Relaxed structures from a DFT study of P substituting for Si at the Σ5 (210)[001] symmetric tilt grain boundary in fluorite NiSi2

They can include metastable forms and reference structures, such as a clean host or a free molecule. Learned potentials proposed many of the starting structures, and made any amorphous part.

A periodic cell (Ni84PSi167), relaxed in r2SCAN with the first 42 atoms held:
252
Lattice="10.7722 0 0 5.3861 12.0437 0 0 0 25.7388" pbc="T T T"
Si 12.147 4.046 0.102
Si 4.014 4.057 0.12
Ni 2.696 5.966 0.09
Si 9.455 10.068 0.102
Si 12.093 10.079 0.12
Ni 10.775 11.988 0.09
Si 9.263 4.115 0.163
Si 6.57 10.136 0.163
Si 6.797 3.93 0.279
Si 14.876 9.952 0.279
Ni 10.621 0.058 0.409
Ni 7.928 6.08 0.409
Si 1.195 1.73 1.262
Si 4.316 1.717 1.298
Si 9.155 1.817 1.287
Si 12.395 7.739 1.298
Si 6.462 7.84 1.287
Si 9.274 7.751 1.262
Ni 6.696 1.787 1.36
Ni 4.003 7.809 1.36
Ni 10.716 3.628 1.915
Ni 8.023 9.65 1.915
Ni 5.268 3.761 1.99
Ni 13.347 9.783 1.99
Si 3.988 5.501 23.761
Si 6.817 5.533 23.784
Si 9.336 5.643 23.813
Si 12.13 5.596 23.805
Si 12.068 11.523 23.761
Si 9.437 11.618 23.805
Si 14.896 11.555 23.784
Si 6.643 11.665 23.813
Ni 5.478 3.757 24.126
Ni 10.667 3.772 24.136
Ni 7.974 9.794 24.136
Ni 13.557 9.779 24.126
Si 9.615 1.795 24.716
Si 6.922 7.817 24.716
Si 6.573 1.77 24.83
Si 3.88 7.792 24.83
Si 2.765 2.062 25.245
Si 10.844 8.084 25.245
Si 12.137 5.444 2.306
Si 3.982 5.64 2.289
Si 9.445 11.466 2.309
Si 12.061 11.662 2.29
Si 6.719 5.473 2.423
Si 9.37 5.472 2.358
Si 6.676 11.494 2.36
Si 14.798 11.495 2.424
Ni 2.698 1.208 3.013
Ni 10.777 7.231 3.013
Ni 8.149 1.213 3.23
Ni 5.457 7.24 3.22
Si 6.712 2.991 3.598
Si 12.108 3.005 3.648
Si 9.417 9.031 3.647
Si 14.792 9.015 3.597
Si 4.009 3.025 3.692
Si 9.45 3.014 3.736
Si 6.755 9.04 3.735
Si 12.086 9.052 3.691
Ni 2.653 4.863 4.141
Ni 10.734 10.889 4.146
Ni 8.099 4.839 4.197
Ni 5.405 10.862 4.199
Si 1.382 0.585 4.836
Si 4.019 0.606 4.833
Si 9.459 6.608 4.833
Si 12.1 6.627 4.827
Si 6.729 0.573 4.891
Si 9.455 0.57 4.919
Si 4.029 6.598 4.87
Si 6.766 6.598 4.901
Ni 5.376 2.378 5.487
Ni 10.829 2.375 5.504
Ni 8.137 8.403 5.5
Ni 13.453 8.403 5.481
Si 4.02 4.21 5.985
Si 6.74 4.181 5.994
Si 9.448 4.197 6.006
Si 12.146 4.217 5.998
Si 6.752 10.222 6.01
Si 9.453 10.244 6.002
Si 12.102 10.236 5.989
Si 14.818 10.204 5.998
Ni 10.79 5.988 6.634
Ni 8.095 12.011 6.642
Ni 5.38 5.959 6.666
Ni 13.462 11.971 6.708
Si 6.742 7.751 7.242
Si 1.365 1.746 7.276
Si 6.731 1.748 7.284
Si 9.441 1.728 7.257
Si 4.063 1.76 7.295
Si 4.039 7.769 7.269
Si 9.454 7.775 7.264
Si 12.134 7.786 7.281
Ni 2.704 3.587 7.773
Ni 8.104 3.566 7.756
Ni 5.407 9.589 7.76
Ni 10.786 9.621 7.774
Si 9.449 5.357 8.423
Si 12.123 5.37 8.431
Si 6.755 11.38 8.431
Si 9.43 11.399 8.441
Si 4.071 5.338 8.492
Si 6.729 5.318 8.459
Si 12.157 11.348 8.547
Si 14.8 11.321 8.516
Ni 10.768 1.084 9.049
Ni 8.082 7.115 9.021
Ni 5.408 1.109 9.091
Ni 13.478 7.135 9.067
Si 9.453 2.924 9.543
Si 6.767 8.945 9.536
Si 9.404 8.985 9.549
Si 6.775 2.933 9.64
Si 1.331 2.96 9.558
Si 4.04 2.968 9.639
Si 4.084 8.94 9.627
Si 12.103 8.979 9.63
Ni 10.782 4.753 10.234
Ni 8.087 10.779 10.245
Ni 5.425 4.708 10.261
Ni 13.501 10.693 10.357
Si 1.275 0.497 10.92
Si 4.084 0.53 10.9
Si 4.025 6.441 10.921
Si 6.825 6.393 10.939
Si 9.339 6.507 10.901
Si 12.167 6.545 10.878
Si 6.721 0.43 10.953
Si 9.519 0.377 10.973
Ni 2.602 2.279 11.26
Ni 8.186 2.257 11.271
Ni 5.496 8.262 11.257
Ni 10.666 8.283 11.25
Si 9.236 4.234 11.844
Si 6.53 10.243 11.841
Si 12.282 4.267 11.957
Si 9.596 10.281 11.957
Si 5.31 3.969 12.375
P 13.41 9.89 12.465
Ni 5.392 0.065 12.973
Si 9.598 1.926 13.033
Si 4.067 1.973 12.992
Si 6.702 1.995 12.972
Ni 13.462 6.121 12.96
Si 6.894 7.934 13.026
Si 4.056 7.975 12.963
Si 12.107 7.97 12.976
Si 1.274 2.103 13.144
Si 9.357 8.123 13.147
Ni 5.521 11.97 13.233
Ni 8.226 5.978 13.269
Si 9.702 4.224 14.149
Si 6.885 4.305 14.127
Si 7.052 10.224 14.13
Si 14.97 10.319 14.125
Si 3.76 4.322 14.161
Ni 12.161 4.26 14.222
Ni 9.467 10.267 14.221
Si 11.852 10.345 14.159
Ni 8.142 2.41 14.78
Ni 10.902 8.307 14.849
Ni 5.436 8.431 14.776
Ni 2.802 2.272 14.852
Si 4.095 0.396 15.154
Si 6.723 0.595 15.165
Si 9.481 0.563 15.214
Si 12.177 6.419 15.166
Si 4.025 6.606 15.187
Si 6.785 6.582 15.223
Si 1.353 0.55 15.271
Si 9.447 6.587 15.284
Ni 5.382 4.819 15.882
Ni 13.464 10.846 15.867
Ni 10.705 4.816 16.086
Ni 8.011 10.838 16.083
Si 1.365 3.038 16.463
Si 6.744 3.024 16.513
Si 4.049 9.045 16.516
Si 9.448 9.063 16.461
Si 4.071 2.998 16.554
Si 9.406 3.016 16.602
Si 6.709 9.039 16.596
Si 12.156 9.026 16.56
Ni 5.429 1.162 17.003
Ni 13.506 7.188 17.015
Ni 10.753 1.187 17.057
Ni 8.061 7.214 17.056
Si 4.059 5.421 17.699
Si 6.702 5.442 17.701
Si 12.129 5.449 17.743
Si 12.139 11.441 17.692
Si 9.437 11.471 17.739
Si 14.779 11.462 17.697
Si 9.391 5.452 17.769
Si 6.7 11.473 17.766
Ni 2.707 3.645 18.351
Ni 8.022 3.648 18.369
Ni 5.329 9.67 18.369
Ni 10.786 9.667 18.351
Si 4.059 1.81 18.849
Si 1.34 1.842 18.858
Si 6.707 1.804 18.864
Si 9.403 1.825 18.87
Si 4.015 7.827 18.871
Si 6.711 7.849 18.871
Si 12.136 7.832 18.855
Si 9.419 7.864 18.86
Ni 8.061 0.033 19.502
Ni 2.698 0.064 19.535
Ni 5.37 6.057 19.506
Ni 10.775 6.085 19.538
Si 6.706 4.27 20.137
Si 9.413 4.294 20.116
Si 12.119 4.274 20.143
Si 6.721 10.317 20.114
Si 9.427 10.297 20.143
Si 14.784 10.291 20.136
Si 4.022 4.257 20.158
Si 12.101 10.279 20.159
Ni 5.374 2.423 20.638
Ni 10.747 2.455 20.621
Ni 13.452 8.446 20.642
Ni 8.055 8.479 20.622
Si 6.728 0.645 21.305
Si 1.35 0.704 21.331
Si 9.402 0.664 21.294
Si 4.035 6.668 21.307
Si 6.71 6.687 21.296
Si 9.428 6.726 21.332
Si 4.007 0.679 21.366
Si 12.085 6.7 21.367
Ni 2.678 4.905 21.947
Ni 8.073 4.929 21.9
Ni 10.757 10.928 21.948
Ni 5.38 10.951 21.899
Si 6.744 3.059 22.424
Si 9.397 3.099 22.408
Si 6.704 9.122 22.408
Si 14.824 9.082 22.425
Si 4.042 3.051 22.507
Si 12.079 3.088 22.506
Si 9.386 9.111 22.506
Si 12.12 9.074 22.509
Ni 2.654 1.31 23.134
Ni 8.07 1.269 23.108
Ni 5.377 7.291 23.11
Ni 10.733 7.332 23.135

A periodic cell (Ni84PSi167), relaxed in r2SCAN with the first 42 atoms held:
252
Lattice="10.7722 0 0 5.3861 12.0437 0 0 0 25.7388" pbc="T T T"
Si 12.147 4.046 0.102
Si 4.014 4.057 0.12
Ni 2.696 5.966 0.09
Si 9.455 10.068 0.102
Si 12.093 10.079 0.12
Ni 10.775 11.988 0.09
Si 9.263 4.115 0.163
Si 6.57 10.136 0.163
Si 6.797 3.93 0.279
Si 14.876 9.952 0.279
Ni 10.621 0.058 0.409
Ni 7.928 6.08 0.409
Si 1.195 1.73 1.262
Si 4.316 1.717 1.298
Si 9.155 1.817 1.287
Si 12.395 7.739 1.298
Si 6.462 7.84 1.287
Si 9.274 7.751 1.262
Ni 6.696 1.787 1.36
Ni 4.003 7.809 1.36
Ni 10.716 3.628 1.915
Ni 8.023 9.65 1.915
Ni 5.268 3.761 1.99
Ni 13.347 9.783 1.99
Si 3.988 5.501 23.761
Si 6.817 5.533 23.784
Si 9.336 5.643 23.813
Si 12.13 5.596 23.805
Si 12.068 11.523 23.761
Si 9.437 11.618 23.805
Si 14.896 11.555 23.784
Si 6.643 11.665 23.813
Ni 5.478 3.757 24.126
Ni 10.667 3.772 24.136
Ni 7.974 9.794 24.136
Ni 13.557 9.779 24.126
Si 9.615 1.795 24.716
Si 6.922 7.817 24.716
Si 6.573 1.77 24.83
Si 3.88 7.792 24.83
Si 2.765 2.062 25.245
Si 10.844 8.084 25.245
Si 12.137 5.445 2.306
Si 3.981 5.641 2.29
Si 9.443 11.466 2.307
Si 12.06 11.663 2.29
Si 6.719 5.474 2.422
Si 9.369 5.472 2.358
Si 6.677 11.494 2.358
Si 14.797 11.496 2.423
Ni 2.698 1.209 3.014
Ni 10.777 7.229 3.017
Ni 8.148 1.219 3.221
Ni 5.455 7.239 3.22
Si 6.711 2.994 3.599
Si 12.11 3.008 3.647
Si 9.417 9.03 3.645
Si 14.79 9.014 3.598
Si 4.006 3.029 3.691
Si 9.449 3.017 3.735
Si 6.755 9.039 3.733
Si 12.085 9.05 3.692
Ni 2.652 4.867 4.143
Ni 10.732 10.889 4.144
Ni 8.098 4.841 4.198
Ni 5.406 10.862 4.198
Si 1.381 0.586 4.836
Si 4.018 0.607 4.833
Si 9.46 6.608 4.84
Si 12.097 6.626 4.837
Si 6.722 0.581 4.873
Si 9.46 0.578 4.9
Si 4.029 6.601 4.873
Si 6.763 6.599 4.902
Ni 5.369 2.382 5.488
Ni 10.831 2.379 5.501
Ni 8.137 8.405 5.496
Ni 13.45 8.402 5.487
Si 4.014 4.215 5.989
Si 6.738 4.184 5.994
Si 9.447 4.199 6.007
Si 12.144 4.223 6
Si 6.753 10.222 6.009
Si 9.451 10.246 6
Si 12.101 10.239 5.985
Si 14.815 10.205 5.991
Ni 8.094 12.014 6.645
Ni 5.376 5.96 6.67
Ni 10.789 5.987 6.65
Ni 13.462 11.985 6.667
Si 9.439 1.73 7.244
Si 6.74 7.754 7.234
Si 1.371 1.755 7.272
Si 4.051 1.772 7.294
Si 6.731 1.75 7.274
Si 4.028 7.767 7.281
Si 9.456 7.779 7.262
Si 12.133 7.789 7.295
Ni 2.694 3.605 7.783
Ni 8.104 3.565 7.755
Ni 5.403 9.581 7.754
Ni 10.786 9.624 7.77
Si 9.451 5.351 8.441
Si 6.75 11.374 8.429
Si 9.431 11.399 8.441
Si 6.726 5.318 8.456
Si 4.064 5.351 8.502
Si 12.109 5.374 8.46
Si 14.802 11.337 8.459
Si 12.145 11.374 8.493
Ni 10.774 1.082 9.033
Ni 8.085 7.117 9.01
Ni 5.399 1.12 9.082
Ni 13.466 7.144 9.095
Si 9.46 2.911 9.533
Si 6.755 8.94 9.537
Si 9.412 8.985 9.548
Si 6.765 2.937 9.631
Si 1.329 2.952 9.565
Si 4.038 2.975 9.641
Si 4.054 8.977 9.634
Si 12.102 9.001 9.652
Ni 8.084 10.768 10.237
Ni 5.427 4.716 10.265
Ni 10.777 4.731 10.284
Ni 13.487 10.767 10.273
Si 9.501 0.416 10.931
Si 1.268 0.486 10.921
Si 4.084 0.514 10.893
Si 6.718 0.461 10.939
Si 4.021 6.443 10.945
Si 6.777 6.455 10.886
Si 9.295 6.499 10.911
Si 12.159 6.535 10.907
Ni 2.61 2.264 11.261
Ni 8.184 2.309 11.293
Ni 5.46 8.291 11.255
Ni 10.653 8.26 11.261
Si 6.55 10.233 11.846
P 9.181 4.324 11.857
Si 12.386 4.269 11.956
Si 9.557 10.259 11.967
Si 5.334 3.966 12.38
Si 13.387 9.982 12.374
Ni 5.372 0.039 12.951
Si 9.629 1.826 13.029
Si 4.073 1.967 12.992
Si 6.675 1.963 12.982
Ni 13.491 6.102 13.001
Si 6.861 7.938 13.027
Si 4.021 8.012 12.978
Si 12.14 7.991 12.988
Si 1.263 2.112 13.144
Si 9.371 8.111 13.17
Ni 5.58 11.926 13.275
Ni 8.204 6.037 13.403
Si 9.759 4.198 14.083
Si 6.886 4.305 14.148
Si 14.96 10.304 14.134
Ni 12.153 4.239 14.205
Si 3.776 4.302 14.168
Si 7.033 10.203 14.16
Ni 9.462 10.25 14.234
Si 11.846 10.331 14.171
Ni 8.172 2.415 14.739
Ni 5.441 8.422 14.799
Ni 2.81 2.263 14.852
Ni 10.907 8.291 14.869
Si 4.098 0.381 15.159
Si 9.499 0.547 15.215
Si 6.728 0.593 15.17
Si 12.182 6.405 15.163
Si 4.03 6.601 15.179
Si 1.369 0.544 15.288
Si 6.775 6.583 15.258
Si 9.461 6.572 15.314
Ni 5.377 4.809 15.891
Ni 13.465 10.852 15.88
Ni 10.716 4.798 16.082
Ni 8.018 10.826 16.099
Si 1.373 3.024 16.466
Si 6.759 3.016 16.494
Si 4.047 9.045 16.52
Si 9.451 9.047 16.473
Si 4.068 2.993 16.56
Si 9.411 3.008 16.589
Si 6.717 9.028 16.61
Si 12.164 9.026 16.567
Ni 5.437 1.163 17
Ni 13.509 7.181 17.014
Ni 10.755 1.178 17.062
Ni 8.065 7.206 17.081
Si 4.056 5.413 17.704
Si 6.703 5.434 17.705
Si 12.134 5.441 17.742
Si 12.141 11.442 17.7
Si 9.445 11.47 17.744
Si 14.782 11.457 17.709
Si 9.398 5.438 17.761
Si 6.702 11.466 17.773
Ni 2.706 3.638 18.357
Ni 8.024 3.639 18.36
Ni 5.33 9.662 18.374
Ni 10.791 9.663 18.356
Si 4.064 1.807 18.85
Si 1.339 1.837 18.863
Si 6.709 1.8 18.866
Si 9.406 1.821 18.869
Si 4.017 7.82 18.872
Si 6.712 7.843 18.884
Si 12.139 7.825 18.856
Si 9.424 7.861 18.871
Ni 8.063 0.03 19.509
Ni 2.702 0.062 19.537
Ni 5.37 6.05 19.509
Ni 10.777 6.078 19.534
Si 6.709 4.263 20.132
Si 9.413 4.287 20.112
Si 12.12 4.269 20.145
Si 6.724 10.313 20.117
Si 9.43 10.293 20.146
Si 14.784 10.288 20.14
Si 4.023 4.252 20.161
Si 12.104 10.276 20.163
Ni 5.376 2.42 20.64
Ni 10.746 2.451 20.624
Ni 13.453 8.441 20.643
Ni 8.057 8.478 20.631
Si 6.729 0.644 21.308
Si 1.352 0.702 21.332
Si 9.402 0.663 21.298
Si 4.035 6.664 21.309
Si 6.711 6.684 21.297
Si 9.43 6.722 21.331
Si 4.008 0.677 21.369
Si 12.086 6.696 21.367
Ni 2.678 4.902 21.948
Ni 8.074 4.926 21.897
Ni 5.382 10.949 21.899
Ni 10.758 10.926 21.95
Si 6.745 3.058 22.424
Si 9.397 3.098 22.409
Si 6.704 9.12 22.411
Si 14.824 9.08 22.426
Si 4.043 3.05 22.508
Si 12.078 3.086 22.507
Si 9.387 9.11 22.509
Si 12.121 9.072 22.51
Ni 2.654 1.31 23.136
Ni 8.07 1.269 23.111
Ni 5.378 7.29 23.11
Ni 10.733 7.331 23.134

A periodic cell (Ni84PSi167), relaxed in r2SCAN with the first 42 atoms held:
252
Lattice="10.7722 0 0 5.3861 12.0437 0 0 0 25.7388" pbc="T T T"
Si 12.147 4.046 0.102
Si 4.014 4.057 0.12
Ni 2.696 5.966 0.09
Si 9.455 10.068 0.102
Si 12.093 10.079 0.12
Ni 10.775 11.988 0.09
Si 9.263 4.115 0.163
Si 6.57 10.136 0.163
Si 6.797 3.93 0.279
Si 14.876 9.952 0.279
Ni 10.621 0.058 0.409
Ni 7.928 6.08 0.409
Si 1.195 1.73 1.262
Si 4.316 1.717 1.298
Si 9.155 1.817 1.287
Si 12.395 7.739 1.298
Si 6.462 7.84 1.287
Si 9.274 7.751 1.262
Ni 6.696 1.787 1.36
Ni 4.003 7.809 1.36
Ni 10.716 3.628 1.915
Ni 8.023 9.65 1.915
Ni 5.268 3.761 1.99
Ni 13.347 9.783 1.99
Si 3.988 5.501 23.761
Si 6.817 5.533 23.784
Si 9.336 5.643 23.813
Si 12.13 5.596 23.805
Si 12.068 11.523 23.761
Si 9.437 11.618 23.805
Si 14.896 11.555 23.784
Si 6.643 11.665 23.813
Ni 5.478 3.757 24.126
Ni 10.667 3.772 24.136
Ni 7.974 9.794 24.136
Ni 13.557 9.779 24.126
Si 9.615 1.795 24.716
Si 6.922 7.817 24.716
Si 6.573 1.77 24.83
Si 3.88 7.792 24.83
Si 2.765 2.062 25.245
Si 10.844 8.084 25.245
Si 12.138 5.445 2.304
Si 3.983 5.641 2.289
Si 9.445 11.466 2.306
Si 12.062 11.662 2.291
Si 6.72 5.473 2.426
Si 9.371 5.472 2.36
Si 6.678 11.494 2.359
Si 14.798 11.495 2.423
Ni 2.7 1.21 3.014
Ni 10.778 7.229 3.019
Ni 8.151 1.217 3.221
Ni 5.457 7.239 3.221
Si 6.715 2.993 3.597
Si 12.111 3.009 3.647
Si 9.418 9.029 3.648
Si 14.791 9.014 3.598
Si 4.01 3.029 3.693
Si 9.45 3.017 3.736
Si 6.759 9.037 3.737
Si 12.088 9.05 3.693
Ni 2.655 4.869 4.141
Ni 10.734 10.888 4.143
Ni 8.102 4.84 4.2
Ni 5.406 10.86 4.198
Si 1.381 0.585 4.832
Si 4.025 0.608 4.831
Si 9.465 6.605 4.845
Si 12.1 6.627 4.84
Si 6.727 0.578 4.876
Si 9.46 0.576 4.904
Si 4.034 6.602 4.876
Si 6.768 6.598 4.904
Ni 5.382 2.383 5.488
Ni 10.83 2.379 5.502
Ni 8.142 8.399 5.503
Ni 13.453 8.404 5.489
Si 4.025 4.217 5.981
Si 6.749 4.185 6.003
Si 9.451 4.2 6.013
Si 12.147 4.223 5.996
Si 6.757 10.219 6.007
Si 9.454 10.243 5.999
Si 12.102 10.239 5.988
Si 14.821 10.206 5.998
Ni 8.097 12.011 6.636
Ni 5.386 5.96 6.673
Ni 10.793 5.986 6.658
Ni 13.463 11.986 6.675
Si 1.372 1.748 7.264
Si 9.442 1.731 7.254
Si 4.06 1.765 7.284
Si 6.74 1.756 7.282
Si 6.756 7.747 7.253
Si 4.04 7.769 7.279
Si 9.456 7.776 7.274
Si 12.138 7.789 7.296
Ni 2.708 3.597 7.762
Ni 8.117 3.575 7.774
Ni 5.415 9.58 7.756
Ni 10.784 9.624 7.774
Si 6.757 11.377 8.426
Si 9.431 11.405 8.436
Si 4.074 5.343 8.497
Si 6.736 5.325 8.472
Si 9.469 5.353 8.459
Si 12.127 5.366 8.458
Si 14.811 11.334 8.467
Si 12.151 11.369 8.502
Ni 10.778 1.077 9.036
Ni 8.098 7.12 9.046
Ni 5.399 1.119 9.08
Ni 13.481 7.135 9.088
Si 1.328 2.939 9.524
Si 6.773 8.958 9.54
Si 6.77 2.935 9.64
Si 9.465 2.912 9.561
Si 4.046 2.974 9.623
Si 4.082 8.955 9.64
Si 9.415 9.003 9.562
Si 12.115 8.992 9.64
Ni 8.089 10.808 10.248
Ni 5.421 4.713 10.268
Ni 10.803 4.728 10.299
Ni 13.502 10.731 10.265
Si 6.719 0.419 10.938
Si 1.269 0.524 10.94
Si 4.083 0.551 10.9
Si 4.051 6.465 10.929
Si 9.356 6.502 10.919
Si 12.173 6.551 10.897
Si 9.513 0.374 10.959
Si 6.828 6.393 10.954
Ni 8.171 2.244 11.273
Ni 2.603 2.329 11.262
Ni 5.506 8.274 11.261
Ni 10.676 8.285 11.26
Si 6.556 10.246 11.845
Si 9.139 4.246 11.851
P 12.345 4.3 11.975
Si 9.57 10.277 11.963
Si 5.304 3.963 12.38
Si 13.385 9.97 12.37
Ni 5.374 0.051 12.953
Si 9.597 1.926 13.028
Si 4.072 1.962 12.994
Si 6.691 1.977 12.973
Ni 2.724 6.093 12.969
Si 6.887 7.945 13.036
Si 4.026 8.01 12.968
Si 12.144 7.98 12.994
Si 1.244 2.102 13.13
Si 9.362 8.119 13.151
Ni 5.538 11.953 13.22
Ni 8.202 5.993 13.293
Si 9.67 4.217 14.15
Si 6.879 4.298 14.13
Si 14.957 10.316 14.126
Si 3.779 4.309 14.188
Ni 12.148 4.266 14.187
Si 7.007 10.227 14.155
Ni 9.459 10.26 14.232
Si 11.84 10.334 14.163
Ni 2.785 2.276 14.833
Ni 8.13 2.399 14.778
Ni 5.441 8.428 14.79
Ni 10.889 8.29 14.86
Si 4.087 0.394 15.151
Si 6.71 0.583 15.172
Si 9.482 0.555 15.21
Si 12.173 6.415 15.167
Si 4.025 6.606 15.176
Si 6.778 6.581 15.235
Si 1.346 0.55 15.265
Si 9.437 6.577 15.295
Ni 5.383 4.814 15.887
Ni 13.458 10.843 15.878
Ni 10.702 4.806 16.074
Ni 8.004 10.839 16.086
Si 1.359 3.035 16.458
Si 4.059 2.993 16.545
Si 6.74 3.016 16.516
Si 14.816 9.046 16.516
Si 9.441 9.06 16.465
Si 9.4 3.008 16.597
Si 6.709 9.035 16.607
Si 12.151 9.022 16.56
Ni 5.416 1.162 17.004
Ni 13.505 7.182 17.01
Ni 10.749 1.183 17.056
Ni 8.059 7.209 17.068
Si 4.056 5.418 17.701
Si 6.699 5.438 17.705
Si 12.125 5.444 17.735
Si 12.132 11.444 17.695
Si 9.43 11.469 17.742
Si 14.774 11.461 17.701
Si 9.393 5.446 17.765
Si 6.695 11.472 17.771
Ni 2.702 3.641 18.345
Ni 8.022 3.645 18.367
Ni 5.326 9.667 18.371
Ni 10.783 9.666 18.352
Si 1.336 1.838 18.857
Si 4.053 1.808 18.85
Si 6.702 1.803 18.862
Si 9.402 1.822 18.871
Si 4.012 7.824 18.868
Si 6.708 7.846 18.878
Si 12.134 7.83 18.852
Si 9.418 7.862 18.864
Ni 8.057 0.034 19.505
Ni 2.694 0.062 19.539
Ni 5.367 6.054 19.508
Ni 10.776 6.081 19.532
Si 6.705 4.268 20.136
Si 9.412 4.292 20.115
Si 12.119 4.271 20.141
Si 6.718 10.314 20.116
Si 9.425 10.295 20.144
Si 14.78 10.292 20.136
Si 4.018 4.255 20.155
Si 12.098 10.279 20.159
Ni 5.371 2.423 20.637
Ni 10.747 2.454 20.621
Ni 13.45 8.445 20.64
Ni 8.054 8.477 20.625
Si 6.725 0.646 21.306
Si 1.348 0.703 21.333
Si 9.4 0.664 21.295
Si 4.033 6.667 21.307
Si 6.708 6.685 21.297
Si 9.428 6.724 21.33
Si 4.005 0.678 21.367
Si 12.084 6.698 21.365
Ni 2.676 4.904 21.946
Ni 8.073 4.928 21.9
Ni 5.378 10.95 21.899
Ni 10.756 10.927 21.948
Si 6.743 3.059 22.424
Si 9.397 3.099 22.408
Si 6.702 9.121 22.41
Si 14.822 9.08 22.424
Si 4.041 3.051 22.507
Si 12.078 3.087 22.505
Si 9.385 9.11 22.507
Si 12.12 9.074 22.508
Ni 2.654 1.31 23.135
Ni 8.07 1.269 23.109
Ni 5.376 7.291 23.11
Ni 10.733 7.332 23.134
